Relaxed structures: Fm-3m BaF2(110) on P4/nmm PbBrF(001)

2 cells of BaF2(110) on 3 of PbBrF(001), with [1-10] along [100]; the film is strained by +1.7% and −4.1% in the plane and +1.0% along its normal. The learned potential PET-MAD placed the film on the substrate, for up to three pairs of terminations. DFT then relaxed up to 6 Å on each side of the interface, with the rest of the substrate held and the rest of the film rigid, and the same atoms of each slab alone.

The interface (18 Ba, 18 Br, 54 F and 18 Pb atoms), relaxed in r2SCAN+rVV10:
108
Lattice="4.1742 0 0 0 12.5228 0 0 0 56" pbc="T T F"
Br 2.091 0.005 7.392
Br 2.091 4.18 7.392
Br 2.091 8.354 7.392
Pb 4.17 2.081 8.668
Pb 4.17 6.255 8.668
Pb 4.17 10.43 8.668
F 0.002 0.003 10.132
F 2.092 2.089 10.13
F 0.002 4.177 10.132
F 2.092 6.263 10.13
F 0.002 8.352 10.132
F 2.092 10.438 10.13
Pb 2.087 0.002 11.589
Pb 2.087 4.176 11.589
Pb 2.087 8.35 11.589
Br 0 2.087 12.8
Br 0 6.261 12.8
Br 0 10.436 12.8
Br 2.087 0 15.06
Br 2.087 4.174 15.06
Br 2.087 8.348 15.06
Pb 0 2.087 16.253
Pb 0 6.261 16.253
Pb 0 10.436 16.253
F 0 0 17.705
F 2.087 2.087 17.705
F 0 4.174 17.705
F 2.087 6.261 17.705
F 0 8.348 17.705
F 2.087 10.436 17.705
Pb 2.087 0 19.157
Pb 2.087 4.174 19.157
Pb 2.087 8.348 19.157
Br 0 2.087 20.35
Br 0 6.261 20.35
Br 0 10.436 20.35
Br 2.087 0 22.61
Br 2.087 4.174 22.61
Br 2.087 8.348 22.61
Pb 0 2.087 23.823
Pb 0 6.265 23.835
Pb 0 10.435 23.77
F 2.088 2.087 25.26
F 0.001 4.171 25.269
F 2.088 6.263 25.263
F 0 8.383 25.264
F 2.087 10.437 25.257
F 0.001 12.494 25.26
Pb 2.088 4.17 26.709
Pb 2.088 8.413 26.711
Pb 2.088 12.47 26.7
Br 0.001 2.078 27.887
Br 0.001 6.269 27.871
Br 0.002 10.44 28.02
F 2.104 8.735 30.947
F 2.104 2.489 31.034
F 2.104 5.717 31.032
F 2.104 11.998 30.953
Ba 0.017 0.982 31.129
Ba 0.017 7.226 31.135
Ba 2.105 4.103 33.128
Ba 2.105 10.367 33.081
F 0.018 2.49 33.225
F 0.018 5.716 33.227
F 0.018 8.766 33.205
F 0.018 11.968 33.204
Ba 0.019 0.967 35.411
F 2.106 2.579 35.388
F 2.106 5.629 35.388
Ba 0.019 7.242 35.412
F 2.106 8.856 35.367
F 2.106 11.876 35.366
F 0.02 2.507 37.592
Ba 2.106 4.104 37.592
F 0.018 5.701 37.591
F 0.02 8.768 37.592
Ba 2.106 10.366 37.592
F 0.018 11.963 37.591
Ba 0.019 0.973 39.788
F 2.105 2.571 39.788
F 2.107 5.638 39.789
Ba 0.019 7.235 39.788
F 2.105 8.832 39.788
F 2.107 11.899 39.789
F 0.02 2.507 41.986
Ba 2.106 4.104 41.986
F 0.018 5.701 41.985
F 0.02 8.768 41.986
Ba 2.106 10.366 41.986
F 0.018 11.963 41.985
Ba 0.017 0.973 44.17
F 2.105 2.586 44.205
F 2.106 5.622 44.204
Ba 0.017 7.235 44.17
F 2.105 8.847 44.205
F 2.106 11.883 44.204
F 0.019 2.49 46.379
F 0.017 5.72 46.379
F 0.019 8.751 46.379
F 0.017 11.981 46.379
Ba 2.103 4.104 46.468
Ba 2.103 10.366 46.468
Ba 0.019 0.972 48.465
Ba 0.019 7.234 48.465
F 2.107 2.461 48.562
F 2.108 5.745 48.572
F 2.107 8.722 48.562
F 2.108 12.007 48.572

The strained slab of Fm-3m BaF2(110) alone (18 Ba and 36 F atoms), relaxed in r2SCAN+rVV10:
54
Lattice="4.1742 0 0 0 12.5228 0 0 0 30.72" pbc="T T F"
F 2.111 2.463 6.587
F 2.112 5.747 6.577
F 2.111 8.724 6.587
F 2.112 12.008 6.577
Ba 0.023 0.974 6.683
Ba 0.023 7.235 6.683
Ba 2.107 4.106 8.68
Ba 2.107 10.367 8.68
F 0.023 2.491 8.769
F 0.021 5.721 8.769
F 0.023 8.752 8.769
F 0.021 11.983 8.769
F 2.11 2.587 10.944
F 2.11 5.623 10.945
F 2.11 8.848 10.944
F 2.11 11.884 10.945
Ba 0.021 0.974 10.978
Ba 0.021 7.236 10.978
F 0.024 2.507 13.163
Ba 2.11 4.104 13.163
F 0.022 5.701 13.162
F 0.024 8.768 13.163
Ba 2.11 10.366 13.163
F 0.022 11.963 13.162
Ba 0.023 0.973 15.36
F 2.109 2.571 15.36
F 2.111 5.638 15.36
Ba 0.023 7.235 15.36
F 2.109 8.832 15.36
F 2.111 11.899 15.36
F 0.024 2.507 17.557
Ba 2.11 4.104 17.557
F 0.022 5.701 17.556
F 0.024 8.768 17.557
Ba 2.11 10.366 17.557
F 0.022 11.963 17.556
Ba 0.021 0.973 19.741
Ba 0.021 7.235 19.741
F 2.11 2.586 19.776
F 2.11 5.622 19.776
F 2.11 8.847 19.776
F 2.11 11.883 19.776
F 0.023 2.49 21.95
F 0.023 8.751 21.95
Ba 2.107 4.104 22.039
F 0.021 5.72 21.951
Ba 2.107 10.366 22.039
F 0.021 11.981 21.951
Ba 0.023 0.972 24.036
Ba 0.023 7.234 24.036
F 2.111 2.461 24.133
F 2.112 5.745 24.143
F 2.111 8.722 24.133
F 2.112 12.007 24.143
